Relaxed structures from a DFT study of Al vacancy in Al2Y (Fd-3m)

They can include metastable forms and reference structures, such as a clean host or a free molecule. Learned potentials proposed many of the starting structures, and made any amorphous part.

A periodic cell (Al63Y32), relaxed in r2SCAN:
95
Lattice="7.8549 7.8549 7.8549 -7.8549 7.8549 7.8549 7.8549 -7.8549 7.8549" pbc="T T T"
Y 1.958 1.935 1.958
Al 2.946 -2.946 2.946
Al -0.981 0.982 2.946
Y 3.923 0.013 3.923
Y -0.029 3.921 3.934
Al 4.912 -2.942 4.912
Al 0.974 0.985 4.91
Al 2.95 2.969 4.886
Al -2.947 4.906 4.915
Y 5.895 -5.886 5.895
Y 1.968 -1.963 5.886
Y 5.898 1.957 5.898
Y 1.958 5.897 5.921
Al 6.89 -2.94 6.889
Al 4.911 -0.981 6.873
Al 2.951 0.998 6.857
Al 0.974 2.945 6.87
Al -0.981 4.909 6.873
Al 6.857 4.904 6.857
Al -2.944 6.875 6.873
Y 7.848 0.007 7.848
Y 3.923 3.933 7.842
Y 3.929 -3.924 7.86
Y 0.006 0.003 7.852
Y 7.852 7.85 7.852
Y -0.003 7.858 7.86
Al 6.877 -4.918 8.836
Al 2.95 -0.98 8.835
Al 4.911 0.982 8.836
Al -0.981 2.944 8.835
Al 6.873 2.944 8.836
Al 0.977 4.912 8.839
Al 8.835 4.906 8.835
Al -4.912 6.871 8.832
Al 2.943 6.878 8.839
Al 4.911 8.837 8.835
Al 8.861 -2.942 8.86
Y 5.905 -1.969 9.824
Y 1.968 1.969 9.818
Y 9.824 1.951 9.824
Y -1.968 5.892 9.823
Y 5.887 5.888 9.818
Y 1.963 9.823 9.822
Al 2.946 -2.946 10.801
Al 0.984 -0.977 10.798
Al 8.86 -1.005 10.797
Al -0.982 0.982 10.801
Al 6.89 0.966 10.795
Al -2.94 2.947 10.804
Al 4.912 2.943 10.797
Al 2.946 4.909 10.801
Al 0.98 6.875 10.804
Al 8.832 6.871 10.798
Al -0.998 8.853 10.806
Al 4.908 10.795 10.804
Y 3.929 -0.005 11.779
Y 11.789 0.029 11.789
Y 0.005 3.931 11.784
Y 7.86 3.926 11.779
Y 3.924 7.85 11.784
Al 12.742 -2.949 12.741
Al 6.877 -0.981 12.773
Al 0.981 0.982 12.766
Al 8.836 0.978 12.773
Al 2.949 2.94 12.763
Al 10.804 2.947 12.77
Al 4.915 4.906 12.763
Al -0.981 6.874 12.766
Al 6.873 6.874 12.766
Al 0.981 8.837 12.766
Al 2.942 10.798 12.767
Y 5.895 1.96 13.741
Y 5.887 9.815 13.75
Y 1.963 13.742 13.741
Y 1.969 5.886 13.759
Al 12.765 -0.974 14.725
Al 2.946 0.982 14.728
Al 10.801 0.981 14.728
Al 0.982 2.937 14.731
Al 8.836 2.944 14.728
Al 6.873 4.909 14.728
Al 4.918 6.874 14.731
Al 2.941 8.821 14.744
Al 0.981 10.799 14.728
Y 3.934 3.921 15.681
Y 3.924 11.781 15.715
Al 4.91 0.985 16.683
Al 6.87 2.945 16.683
Al 8.839 4.912 16.687
Al 2.942 6.85 16.715
Al 4.918 8.833 16.691
Y 5.92 5.897 17.668
Al 4.887 2.968 18.659
Y 7.843 3.933 19.632
Al 6.87 6.881 20.62
